Relaxed structures from a DFT study of one H2O molecule in amorphous SiOCN with 11% H (modelled as Si40O40N18C10H14)

They can include metastable forms, forms that only their symmetry keeps from distorting, and reference structures, such as a clean host or a free molecule. Many lattices were held, and may come from another functional. Learned potentials proposed many of the starting structures, and made any amorphous part.

A cell of the film with one added H2O (10 C, 16 H, 18 N, 41 O and 40 Si atoms), relaxed in r2SCAN+rVV10:
125
Lattice="11.5978 0.2171 0.1081 0.2184 11.4868 0.0479 0.108 0.0469 11.7764" pbc="T T T"
O 9.179 3.048 0.107
Si 4.698 10.036 0.146
Si 2.885 4.254 0.177
Si 7.198 6.713 0.241
N 6.406 10.633 0.162
O 1.509 5.122 0.386
Si 4.393 6.958 0.363
O 4.786 1.911 0.683
N 8.32 5.525 0.762
O 11.502 2.355 0.926
Si 6.095 2.78 1.066
O 5.855 6.901 1.162
O 3.056 7.161 1.206
O 7.154 1.56 1.373
Si 0.531 5.573 1.623
O 4.053 9.759 1.619
Si 7.112 11.438 1.589
O 3.221 3.756 1.69
O 11.716 7.373 1.771
N 10.841 4.679 2.019
O 8.61 10.889 2.062
Si 9.171 5.103 2.179
O 5.808 3.826 2.302
Si 11.369 3.068 2.425
O 8.389 3.792 2.775
Si 2.778 6.876 2.766
O 10.831 9.461 2.856
O 6.125 11.247 2.879
O 1.236 2.794 3.043
Si 0.365 8.099 3.008
Si 2.421 3.927 3.081
C 1.6 5.519 3.099
O 8.16 8.601 3.054
Si 9.247 9.833 3.118
O 9.238 6.317 3.247
N 2.101 8.435 3.218
Si 3.516 9.52 3.164
O 4.613 1.952 3.335
O 4.245 6.431 3.285
H 2.475 0.385 3.426
O 10.36 2.441 3.548
H 5.863 9.209 3.526
Si 5.073 3.451 3.717
Si 4.841 0.464 3.868
Si 8.226 7.288 4.031
C 3.376 11.165 3.961
Si 8.89 2.976 4.101
C 5.023 8.846 4.126
N 3.584 4.063 4.335
N 6.837 6.358 4.437
Si 5.238 7.062 4.408
H 7.991 0.652 4.473
O 11.637 7.44 4.509
Si 0.774 5.766 4.697
O 9.362 10.333 4.683
C 8.127 1.574 5.035
H 3.057 11.046 5.004
N 6.139 3.585 5.052
H 5.089 9.374 5.088
O 5.517 0.74 5.337
N 8.747 4.258 5.295
O 11.384 4.792 5.324
O 8.834 7.917 5.388
Si 7.169 4.947 5.513
Si 3.493 5.099 5.735
H 8.923 1.346 5.762
Si 6.484 2.001 5.797
O 1.975 5.708 5.826
N 4.529 6.48 5.865
Si 9.379 9.335 5.977
Si 10.07 4.616 6.274
H 11.791 8.715 6.402
O 9.762 6.062 6.873
O 6.489 8.123 6.92
O 3.976 4.176 7.007
C 10.874 8.844 6.978
O 8.314 9.925 7.084
Si 5.533 6.824 7.202
N 6.094 2.337 7.445
O 10.143 3.457 7.437
C 6.701 5.362 7.351
H 2.722 2.884 7.687
Si 5.479 3.961 7.699
Si 10.312 7.259 7.831
H 11.054 9.583 7.771
H 2.749 1.371 7.928
Si 7.535 8.809 7.988
O 2.244 2.166 8.145
O 4.728 7.305 8.554
N 11.453 6.364 8.791
C 8.744 7.628 8.773
Si 6.643 1.651 8.947
Si 9.504 3.203 8.937
Si 7.81 5.967 8.907
H 0.777 6.538 8.869
O 8.073 2.441 9.075
H 11.596 2.228 9.302
O 5.112 4.143 9.254
O 7.352 11.635 9.259
N 6.587 9.251 9.37
C 9.036 4.83 9.722
N 10.728 2.319 9.836
Si 5.591 7.921 9.83
H 9.76 10.616 9.758
O 5.338 1.707 9.914
H 2.575 2.953 10.024
Si 10.609 5.751 10.172
C 6.593 6.37 10.314
Si 7.37 10.449 10.388
Si 9.206 8.239 10.537
Si 5.596 4.861 10.611
C 9.233 10.087 10.556
N 2.984 2.867 10.959
O 11.336 4.581 11.036
O 10.355 7.153 11.02
Si 4.182 1.588 11.061
H 2.919 11.222 11.098
N 4.672 8.463 11.162
N 3.921 11.395 11.17
Si 10.845 3.04 11.395
Si 8.305 4.285 11.374
N 4.22 5.421 11.449
N 6.664 3.773 11.469
H 9.607 10.447 11.523
O 8.096 8.147 11.768

A cell of the film with one added H2O (10 C, 16 H, 18 N, 41 O and 40 Si atoms), relaxed in r2SCAN+rVV10:
125
Lattice="11.5978 0.2171 0.1081 0.2184 11.4868 0.0479 0.108 0.0469 11.7764" pbc="T T T"
O 9.15 3.032 0.133
Si 2.859 4.231 0.185
Si 4.676 10.008 0.169
N 6.385 10.608 0.18
Si 7.17 6.693 0.255
O 1.483 5.097 0.394
Si 4.364 6.936 0.38
O 4.753 1.873 0.69
N 8.292 5.506 0.777
O 11.48 2.336 0.944
Si 6.061 2.751 1.076
O 5.828 6.878 1.175
O 3.025 7.136 1.218
O 7.123 1.536 1.388
Si 0.507 5.552 1.636
O 4.048 9.726 1.647
Si 7.092 11.411 1.607
O 3.173 3.699 1.689
O 11.692 7.351 1.784
N 10.815 4.659 2.032
O 8.592 10.869 2.076
Si 9.144 5.086 2.194
O 5.769 3.807 2.302
Si 11.342 3.049 2.445
O 8.359 3.778 2.79
Si 2.754 6.856 2.781
O 10.805 9.436 2.874
O 6.111 11.218 2.901
Si 0.342 8.076 3.024
O 1.203 2.771 3.07
Si 2.394 3.899 3.092
C 1.578 5.493 3.108
O 8.131 8.584 3.07
Si 9.223 9.811 3.135
N 2.076 8.413 3.231
Si 3.492 9.499 3.191
O 4.612 1.924 3.345
O 9.211 6.3 3.26
O 4.223 6.415 3.293
H 2.451 0.37 3.453
O 10.329 2.422 3.561
Si 5.05 3.43 3.725
H 5.836 9.243 3.651
Si 4.817 0.436 3.879
Si 8.197 7.269 4.045
C 3.352 11.146 3.983
Si 8.861 2.958 4.114
C 4.976 8.83 4.186
N 3.561 4.037 4.339
Si 5.207 7.043 4.427
H 7.956 0.636 4.466
N 6.809 6.34 4.452
O 11.614 7.412 4.522
Si 0.752 5.739 4.71
O 9.334 10.313 4.7
C 8.1 1.55 5.037
H 3.047 11.022 5.03
N 6.12 3.565 5.054
H 4.958 9.311 5.175
N 8.719 4.234 5.314
O 11.355 4.769 5.337
O 5.495 0.718 5.356
O 8.81 7.895 5.402
Si 7.141 4.93 5.528
H 8.897 1.31 5.758
Si 6.467 1.992 5.804
Si 3.468 5.059 5.756
O 1.95 5.674 5.836
N 4.5 6.447 5.876
Si 9.352 9.313 5.992
Si 10.044 4.595 6.289
H 11.763 8.694 6.419
O 9.731 6.038 6.89
O 6.463 8.088 6.935
H 4.853 11.334 6.927
O 3.96 4.147 7.016
C 10.845 8.822 6.994
O 8.281 9.899 7.097
Si 5.497 6.795 7.215
C 6.672 5.335 7.368
N 6.082 2.316 7.451
O 10.125 3.434 7.457
O 4.305 10.786 7.514
Si 5.441 3.934 7.71
Si 10.283 7.237 7.845
H 11.03 9.559 7.787
Si 7.506 8.777 7.998
H 4.92 10.427 8.173
O 4.697 7.274 8.571
N 11.423 6.342 8.807
C 8.714 7.604 8.789
Si 6.62 1.628 8.949
Si 7.779 5.94 8.917
H 0.749 6.513 8.878
Si 9.473 3.181 8.953
O 8.052 2.408 9.09
H 11.534 2.12 9.34
O 5.084 4.122 9.269
O 7.31 11.603 9.259
N 6.543 9.232 9.374
C 9.007 4.805 9.738
Si 5.558 7.889 9.844
H 9.726 10.59 9.758
O 5.327 1.7 9.925
N 10.68 2.286 9.869
H 2.725 3.077 9.96
Si 10.58 5.729 10.187
C 6.567 6.346 10.329
Si 7.338 10.426 10.4
Si 9.177 8.216 10.55
Si 5.57 4.837 10.625
C 9.201 10.065 10.561
N 2.981 2.857 10.925
H 2.96 11.14 10.901
O 11.308 4.556 11.046
O 10.325 7.131 11.036
Si 4.168 1.554 11.059
N 4.645 8.439 11.177
N 3.915 11.362 11.175
Si 10.815 3.021 11.42
Si 8.274 4.264 11.393
N 6.635 3.748 11.484
N 4.195 5.396 11.467
H 9.575 10.43 11.526
O 8.065 8.129 11.778

A cell of the film with one added H2O (10 C, 16 H, 18 N, 41 O and 40 Si atoms), relaxed in r2SCAN+rVV10:
125
Lattice="11.5978 0.2171 0.1081 0.2184 11.4868 0.0479 0.108 0.0469 11.7764" pbc="T T T"
O 9.178 3.054 0.113
Si 4.702 10.038 0.139
Si 2.885 4.261 0.164
Si 7.201 6.715 0.235
N 6.408 10.636 0.153
O 1.51 5.127 0.37
Si 4.395 6.961 0.355
O 4.777 1.906 0.664
N 8.318 5.525 0.757
O 11.509 2.355 0.923
Si 6.087 2.777 1.056
O 5.857 6.903 1.153
O 3.058 7.165 1.196
O 7.147 1.561 1.364
Si 0.533 5.576 1.613
O 4.041 9.779 1.605
Si 7.112 11.438 1.586
O 3.203 3.734 1.667
O 11.719 7.376 1.76
N 10.844 4.68 2.008
O 8.61 10.891 2.057
Si 9.172 5.105 2.174
O 5.796 3.826 2.287
Si 11.372 3.071 2.423
O 8.39 3.796 2.773
Si 2.781 6.88 2.758
O 10.833 9.463 2.844
O 6.122 11.245 2.869
O 1.236 2.796 3.044
Si 0.368 8.102 2.998
O 8.164 8.602 3.048
Si 2.424 3.926 3.072
C 1.605 5.519 3.085
Si 9.25 9.834 3.112
O 9.242 6.319 3.24
N 2.103 8.438 3.205
Si 3.516 9.528 3.159
O 4.615 1.948 3.324
O 4.248 6.433 3.273
H 2.466 0.386 3.475
O 10.362 2.446 3.542
H 5.867 9.204 3.501
Si 5.075 3.447 3.71
Si 4.842 0.462 3.867
Si 8.23 7.289 4.027
C 3.381 11.16 3.979
Si 8.893 2.979 4.098
C 5.029 8.847 4.106
N 3.589 4.067 4.321
N 6.839 6.361 4.431
Si 5.239 7.065 4.397
H 8.005 0.654 4.47
O 11.64 7.44 4.496
Si 0.78 5.769 4.687
O 9.368 10.331 4.677
C 8.138 1.575 5.032
N 6.15 3.583 5.035
H 3.096 11.016 5.029
H 5.096 9.38 5.066
O 5.537 0.739 5.322
N 8.752 4.26 5.294
O 11.389 4.796 5.318
O 8.841 7.916 5.383
Si 7.171 4.948 5.505
Si 3.498 5.095 5.733
H 8.936 1.351 5.758
Si 6.492 2.001 5.787
O 1.981 5.713 5.812
N 4.529 6.489 5.855
Si 9.39 9.334 5.971
Si 10.076 4.619 6.27
H 11.802 8.713 6.397
O 9.767 6.06 6.878
O 6.495 8.124 6.915
O 3.991 4.187 6.996
C 10.884 8.843 6.971
O 8.323 9.926 7.078
Si 5.54 6.824 7.188
C 6.703 5.362 7.347
N 6.106 2.341 7.431
O 10.157 3.456 7.436
Si 5.472 3.958 7.687
Si 10.32 7.263 7.827
H 11.075 9.583 7.761
Si 7.543 8.811 7.98
O 3.177 9.992 8.144
H 3.522 9.086 8.162
O 4.729 7.326 8.542
N 11.46 6.369 8.791
C 8.749 7.63 8.768
H 3.679 10.454 8.832
Si 6.648 1.649 8.924
Si 9.501 3.205 8.931
Si 7.815 5.967 8.895
H 0.77 6.568 8.887
O 8.072 2.446 9.066
O 5.115 4.141 9.248
H 11.548 2.112 9.317
O 7.362 11.636 9.252
N 6.593 9.255 9.364
C 9.039 4.829 9.718
N 10.701 2.303 9.848
Si 5.607 7.92 9.828
H 9.77 10.614 9.756
O 5.342 1.703 9.892
H 2.726 3.097 9.946
Si 10.613 5.751 10.167
C 6.598 6.369 10.305
Si 7.378 10.452 10.382
Si 9.211 8.239 10.532
Si 5.6 4.861 10.601
C 9.24 10.087 10.554
N 3.003 2.884 10.906
Si 4.192 1.586 11.034
O 11.339 4.573 11.023
O 10.356 7.149 11.02
H 2.92 11.218 11.092
N 3.926 11.388 11.126
N 4.679 8.465 11.153
Si 10.842 3.04 11.398
Si 8.304 4.286 11.371
N 4.223 5.423 11.44
N 6.663 3.772 11.462
H 9.612 10.445 11.521
O 8.097 8.149 11.76

A cell of the film with one added H2O (10 C, 16 H, 18 N, 41 O and 40 Si atoms), relaxed in r2SCAN+rVV10:
125
Lattice="11.5815 -0.0167 -0.0418 -0.0167 11.3919 0.1708 -0.0417 0.1703 11.4235" pbc="T T T"
Si 0.799 3.096 0.304
Si 3.898 7.572 0.28
Si 6.069 5.6 0.436
O 5.451 7.089 0.46
N 6.757 2.411 0.738
Si 3.999 10.44 0.662
O 5.374 11.353 0.764
Si 5.268 1.566 0.957
Si 11.035 5.578 1.025
O 0.918 6.277 1.006
N 1.979 2.105 1.057
N 11.361 3.895 1.357
N 2.981 4.66 1.709
N 3.071 7.472 1.785
O 8.83 3.595 1.937
Si 7.228 3.527 2.03
N 6.409 5.053 2.008
Si 2.076 6.097 2.184
Si 2.856 2.97 2.31
N 10.25 6.351 2.334
H 10.145 7.368 2.26
N 3.69 10.131 2.312
H 6.181 8.198 2.423
H 10.94 0.996 2.5
Si 10.286 3.246 2.558
C 4.4 1.786 2.734
Si 3.795 8.488 2.921
N 10.507 1.652 3.154
C 5.511 7.825 3.211
Si 3.641 0.082 3.258
O 10.34 9.289 3.339
Si 6 5.99 3.418
O 6.921 2.961 3.508
O 1.948 3.165 3.652
O 10.469 4.238 3.818
Si 10.922 5.804 3.806
H 9.599 9.69 3.825
O 2.152 0.378 3.907
C 1.294 5.951 3.932
H 11.027 9.177 4.017
O 4.889 4.993 4.14
H 5.914 8.278 4.127
Si 5.729 2.17 4.261
H 7.919 7.146 4.325
N 2.841 8.465 4.314
O 6.431 0.737 4.592
H 8.096 5.409 4.588
C 7.381 6.237 4.606
Si 10.24 0.916 4.687
Si 1.716 4.305 4.808
O 4.315 10.742 4.756
O 8.945 11.29 4.896
O 10.215 6.421 5.116
Si 1.788 7.365 5.062
O -0.012 0.159 5.276
Si 1.593 0.134 5.424
Si 3.484 9.544 5.462
H 11.043 3.606 5.596
O 0.439 8.146 5.583
O 3.05 4.287 5.739
Si 4.628 4.537 5.693
Si 7.489 11.357 5.693
O 9.803 1.943 5.858
N 5.459 2.959 5.854
N 7.185 9.7 5.91
C 0.437 3.847 6.036
H 6.198 9.441 5.991
O 2.158 10.118 6.182
Si 10.734 7.44 6.275
O 4.56 8.724 6.341
H 0.848 2.904 6.433
Si 6.792 6.237 6.357
O 2.577 6.99 6.458
O 2.209 1.109 6.581
N 5.083 5.98 6.612
O 9.615 8.572 6.565
O 7.376 4.812 6.838
Si 4.067 7.307 7.072
Si 8.1 8.849 7.08
C 7.486 0.847 7.215
O 7.298 7.454 7.307
Si 9.218 1.704 7.36
Si 5.951 2.085 7.393
Si 0.303 4.788 7.601
O 4.569 1.317 7.816
C 11.109 6.437 7.755
O 8.972 3.178 7.885
Si 3.006 0.847 8.014
O 1.848 4.921 8.093
Si 7.787 4.184 8.241
O 10.491 1.187 8.342
H 10.143 6.295 8.252
H 0.174 6.995 8.501
O 8.212 9.726 8.458
N 4.085 7.962 8.649
O 11.36 3.658 8.669
O 3.201 10.682 8.692
O 3.904 3.837 8.81
Si 7.234 11 8.854
C 6.515 3.093 9.048
O 8.54 5.391 9.016
Si 2.307 3.744 9.087
O 5.748 10.306 9.057
C 1.942 1.879 9.194
Si 0.029 2.125 9.189
H 3.691 7.319 9.339
Si 4.285 9.575 9.281
Si 4.989 3.506 9.969
H 8.985 0.418 10.161
C 7.89 0.52 10.232
Si 7.517 2.351 10.558
Si 8.791 5.082 10.576
O 8.757 3.442 10.7
N 1.88 4.212 10.695
O 11.395 2.243 10.77
O 3.039 6.621 10.857
Si 2.686 1.647 10.98
N 4.3 2.251 10.984
N 4.877 4.828 11.028
N 4.027 9.288 11.006
O 10.151 5.798 11.062
O 7.497 5.767 11.216
H 7.58 11.355 11.301
Si 3.179 5.074 11.426
O 2.74 11.461 11.452

A cell of the film with one added H2O (10 C, 16 H, 18 N, 41 O and 40 Si atoms), relaxed in r2SCAN+rVV10:
125
Lattice="11.5815 -0.0167 -0.0418 -0.0167 11.3919 0.1708 -0.0417 0.1703 11.4235" pbc="T T T"
Si 0.803 3.089 0.307
Si 3.906 7.576 0.279
Si 6.078 5.612 0.438
O 5.462 7.1 0.455
N 6.774 2.422 0.745
Si 4.014 10.447 0.659
O 5.387 11.36 0.767
Si 5.285 1.574 0.961
Si 11.052 5.578 1.016
O 0.933 6.266 1.027
N 1.987 2.087 1.059
H 0.89 0.273 1.431
N 11.371 3.889 1.356
N 3.001 4.652 1.711
O 0.066 11.125 1.703
N 3.084 7.472 1.788
O 8.836 3.689 1.939
Si 7.237 3.546 2.033
N 6.412 5.073 2.016
H 0.366 10.285 2.076
Si 2.098 6.09 2.19
Si 2.871 2.965 2.314
N 10.311 6.408 2.311
H 9.293 6.454 2.324
N 3.689 10.137 2.307
H 6.185 8.209 2.423
H 10.772 0.958 2.473
Si 10.283 3.264 2.569
C 4.419 1.79 2.735
Si 3.802 8.495 2.924
N 10.44 1.673 3.151
C 5.518 7.84 3.215
Si 3.668 0.086 3.263
Si 5.995 6.004 3.427
O 6.936 2.974 3.509
O 1.96 3.164 3.652
O 10.473 4.255 3.837
Si 10.952 5.819 3.798
O 2.178 0.386 3.9
C 1.305 5.954 3.926
O 4.889 5.006 4.147
H 5.924 8.298 4.128
Si 5.75 2.175 4.265
N 2.845 8.472 4.312
H 7.907 7.177 4.356
O 6.444 0.743 4.595
H 8.107 5.43 4.596
C 7.384 6.25 4.61
Si 10.227 0.938 4.685
Si 1.724 4.302 4.81
O 4.336 10.735 4.753
O 8.957 11.294 4.918
O 10.212 6.458 5.078
Si 1.79 7.374 5.064
O -0.001 0.203 5.255
Si 1.595 0.149 5.412
Si 3.488 9.549 5.462
H 11.057 3.598 5.597
O 0.456 8.143 5.603
O 3.058 4.288 5.741
Si 4.636 4.539 5.699
Si 7.506 11.355 5.692
O 9.808 1.962 5.871
N 5.472 2.966 5.855
N 7.179 9.704 5.924
C 0.451 3.844 6.036
H 6.192 9.459 6.023
O 2.163 10.133 6.173
Si 10.735 7.454 6.26
O 4.56 8.726 6.343
H 0.866 2.904 6.434
Si 6.801 6.239 6.367
O 2.594 6.98 6.447
O 2.224 1.118 6.571
N 5.094 5.979 6.622
O 9.616 8.575 6.575
O 7.396 4.814 6.834
Si 4.074 7.308 7.073
Si 8.105 8.856 7.085
C 7.493 0.85 7.22
O 7.303 7.457 7.315
Si 9.225 1.707 7.366
Si 5.965 2.084 7.394
Si 0.306 4.789 7.596
C 11.087 6.425 7.733
O 4.578 1.323 7.815
O 8.982 3.177 7.908
Si 3.015 0.851 8.004
O 1.848 4.936 8.101
Si 7.793 4.184 8.242
H 10.112 6.27 8.208
O 10.5 1.185 8.345
H 0.125 6.989 8.499
O 8.215 9.727 8.468
N 4.088 7.965 8.649
O 11.375 3.655 8.667
O 3.208 10.686 8.685
O 3.909 3.849 8.813
Si 7.242 11.004 8.858
C 6.523 3.096 9.049
O 8.527 5.398 9.025
Si 2.312 3.751 9.085
O 5.752 10.312 9.062
C 1.956 1.883 9.186
Si 0.04 2.122 9.186
H 3.691 7.323 9.339
Si 4.29 9.579 9.277
Si 5.001 3.516 9.965
H 8.993 0.417 10.176
C 7.898 0.523 10.238
Si 7.529 2.352 10.561
Si 8.797 5.081 10.579
O 8.767 3.444 10.706
N 1.897 4.201 10.704
O 11.409 2.243 10.765
O 3.045 6.619 10.864
Si 2.707 1.659 10.964
N 4.317 2.262 10.988
N 4.893 4.836 11.028
N 4.03 9.293 11.005
O 10.156 5.797 11.063
O 7.519 5.778 11.243
H 7.586 11.361 11.309
Si 3.194 5.071 11.428
O 2.757 11.473 11.448

A cell of the film with one added H2O (10 C, 16 H, 18 N, 41 O and 40 Si atoms), relaxed in r2SCAN+rVV10:
125
Lattice="11.5815 -0.0167 -0.0418 -0.0167 11.3919 0.1708 -0.0417 0.1703 11.4235" pbc="T T T"
Si 0.801 3.091 0.308
Si 3.901 7.57 0.281
Si 6.071 5.598 0.44
O 5.452 7.086 0.463
N 6.758 2.409 0.741
Si 3.996 10.439 0.663
O 5.37 11.349 0.773
Si 5.27 1.565 0.96
Si 11.044 5.568 1.02
O 0.925 6.271 1.002
N 1.983 2.102 1.06
N 11.364 3.889 1.362
N 2.986 4.659 1.711
N 3.069 7.476 1.786
O 8.831 3.603 1.936
Si 7.229 3.526 2.033
N 6.407 5.051 2.012
Si 2.079 6.095 2.185
H 10.302 7.392 2.203
Si 2.86 2.97 2.313
N 10.267 6.374 2.32
N 3.669 10.13 2.312
H 6.184 8.198 2.426
H 10.898 0.99 2.498
Si 10.284 3.248 2.565
H 0.682 9.606 2.606
C 4.403 1.785 2.737
Si 3.799 8.486 2.925
O 11.375 9.408 2.908
N 10.503 1.657 3.164
C 5.513 7.826 3.214
Si 3.644 0.084 3.261
Si 6 5.989 3.422
O 6.925 2.959 3.511
O 1.952 3.165 3.654
O 10.459 4.26 3.812
Si 10.929 5.82 3.796
O 2.153 0.373 3.907
C 1.299 5.953 3.933
H 11.499 9.318 3.867
O 4.887 4.996 4.145
H 5.917 8.28 4.129
Si 5.736 2.166 4.266
H 7.912 7.152 4.329
N 2.839 8.469 4.315
O 6.431 0.733 4.596
H 8.101 5.414 4.588
C 7.382 6.238 4.609
Si 10.235 0.906 4.693
Si 1.719 4.305 4.81
O 4.32 10.738 4.752
O 8.946 11.29 4.904
O 10.215 6.461 5.09
Si 1.791 7.363 5.067
O -0.008 0.156 5.277
Si 1.594 0.138 5.428
Si 3.487 9.544 5.464
H 11.042 3.611 5.585
O 0.452 8.152 5.6
O 3.052 4.285 5.743
Si 4.631 4.535 5.697
Si 7.497 11.349 5.689
O 9.817 1.941 5.867
N 5.462 2.958 5.857
N 7.179 9.697 5.923
C 0.436 3.846 6.03
H 6.193 9.445 6.016
O 2.165 10.124 6.185
Si 10.736 7.451 6.274
O 4.561 8.721 6.342
H 0.84 2.899 6.424
Si 6.798 6.234 6.361
O 2.585 6.983 6.458
O 2.213 1.114 6.582
N 5.088 5.977 6.618
O 9.62 8.578 6.58
O 7.382 4.808 6.838
Si 4.072 7.304 7.075
Si 8.103 8.85 7.085
C 7.488 0.845 7.216
O 7.306 7.45 7.312
Si 9.22 1.7 7.363
Si 5.956 2.081 7.395
Si 0.3 4.782 7.597
C 11.096 6.425 7.744
O 4.571 1.316 7.818
O 8.974 3.173 7.892
Si 3.009 0.848 8.016
O 1.843 4.92 8.094
Si 7.788 4.18 8.242
H 10.123 6.277 8.226
O 10.491 1.181 8.35
H 0.145 6.983 8.505
O 8.211 9.722 8.468
O 11.362 3.652 8.668
N 4.088 7.962 8.65
O 3.201 10.682 8.694
O 3.902 3.837 8.814
Si 7.235 10.999 8.855
C 6.515 3.091 9.049
O 8.536 5.388 9.02
Si 2.305 3.743 9.089
O 5.747 10.307 9.06
C 1.944 1.877 9.196
Si 0.03 2.12 9.191
H 3.694 7.319 9.34
Si 4.286 9.575 9.282
Si 4.99 3.504 9.969
H 8.984 0.416 10.165
C 7.888 0.518 10.235
Si 7.517 2.348 10.56
Si 8.792 5.076 10.578
O 8.758 3.437 10.703
N 1.881 4.209 10.699
O 11.398 2.239 10.773
O 3.042 6.619 10.859
Si 2.688 1.647 10.981
N 4.303 2.246 10.985
N 4.879 4.825 11.03
N 4.026 9.287 11.008
O 10.158 5.786 11.059
O 7.501 5.763 11.224
H 7.578 11.353 11.305
Si 3.182 5.071 11.428
O 2.735 11.459 11.453

A cell of the film with one added H2O (10 C, 16 H, 18 N, 41 O and 40 Si atoms), relaxed in r2SCAN+rVV10:
125
Lattice="11.5815 -0.0167 -0.0418 -0.0167 11.3919 0.1708 -0.0417 0.1703 11.4235" pbc="T T T"
Si 0.808 3.1 0.296
Si 3.909 7.585 0.287
Si 6.079 5.617 0.446
O 5.464 7.107 0.465
N 6.776 2.425 0.749
Si 4.003 10.454 0.667
O 5.373 11.369 0.766
Si 5.286 1.584 0.965
Si 11.057 5.592 1.004
O 0.935 6.285 1.022
N 2.005 2.12 1.052
N 11.381 3.907 1.352
N 3.007 4.676 1.705
N 3.082 7.488 1.789
O 8.84 3.661 1.95
Si 7.238 3.545 2.039
N 6.411 5.072 2.022
Si 2.098 6.106 2.189
Si 2.878 2.987 2.303
N 10.308 6.419 2.294
H 9.289 6.464 2.308
N 3.682 10.15 2.314
H 6.179 8.221 2.431
H 11.062 1.086 2.532
Si 10.302 3.287 2.563
C 4.415 1.8 2.737
Si 3.792 8.508 2.931
N 10.521 1.691 3.153
C 5.51 7.848 3.22
Si 3.644 0.101 3.264
Si 5.993 6.011 3.428
O 6.936 2.974 3.515
O 1.968 3.181 3.64
O 10.461 4.28 3.831
Si 10.95 5.841 3.786
O 2.155 0.401 3.909
C 1.302 5.966 3.928
O 4.889 5.013 4.148
H 5.916 8.302 4.135
Si 5.743 2.178 4.264
H 7.907 7.189 4.344
N 2.841 8.478 4.323
O 6.436 0.743 4.591
H 8.111 5.443 4.586
C 7.387 6.262 4.603
Si 10.232 0.955 4.687
Si 1.725 4.307 4.806
O 4.314 10.755 4.758
O 8.958 11.316 4.894
O 10.199 6.49 5.053
Si 1.796 7.373 5.082
O -0.007 0.23 5.291
Si 1.595 0.16 5.428
H 11.068 3.554 5.544
Si 3.482 9.56 5.47
O 3.058 4.301 5.738
Si 4.636 4.549 5.7
O 0.468 8.119 5.663
Si 7.51 11.369 5.685
O 9.76 2.004 5.828
N 5.468 2.972 5.856
N 7.205 9.714 5.922
C 0.45 3.799 6.006
H 6.218 9.459 6.009
O 2.152 10.138 6.183
Si 10.734 7.418 6.28
O 4.564 8.747 6.35
H 0.875 2.856 6.385
Si 6.808 6.25 6.36
O 2.615 6.982 6.456
O 2.235 1.119 6.589
N 5.105 5.989 6.62
O 9.643 8.565 6.623
O 7.404 4.824 6.826
Si 4.091 7.319 7.075
Si 8.121 8.864 7.09
C 7.492 0.87 7.209
Si 9.212 1.743 7.34
O 7.307 7.471 7.306
Si 5.967 2.094 7.389
Si 0.275 4.691 7.59
C 11.023 6.319 7.718
O 4.594 1.316 7.817
O 8.988 3.207 7.911
Si 3.034 0.859 8.02
O 1.817 4.918 8.075
H 10.018 6.155 8.123
Si 7.782 4.198 8.242
O 10.464 1.164 8.278
H 0.005 6.852 8.549
O 8.23 9.747 8.468
O 11.428 3.523 8.653
N 4.117 7.97 8.655
O 3.211 10.684 8.699
O 3.895 3.871 8.815
Si 7.251 11.026 8.851
C 6.516 3.106 9.043
O 8.483 5.419 9.039
Si 2.287 3.749 9.077
O 5.766 10.323 9.064
C 1.992 1.886 9.2
Si 0.062 1.958 9.224
H 3.735 7.321 9.346
Si 4.309 9.583 9.282
H 11.512 10.534 9.381
Si 4.992 3.529 9.957
O 0.161 11.169 10.13
H 8.998 0.441 10.174
C 7.901 0.541 10.234
H 1.027 10.904 10.494
Si 7.524 2.367 10.559
Si 8.791 5.096 10.584
O 8.758 3.462 10.708
N 1.889 4.224 10.694
O 11.404 2.248 10.787
O 3.05 6.637 10.86
Si 2.718 1.678 10.975
N 4.327 2.269 10.988
N 4.896 4.847 11.024
O 10.162 5.804 11.049
N 4.029 9.302 11.009
O 7.531 5.8 11.276
H 7.586 11.374 11.301
Si 3.191 5.085 11.418
O 2.737 11.473 11.438
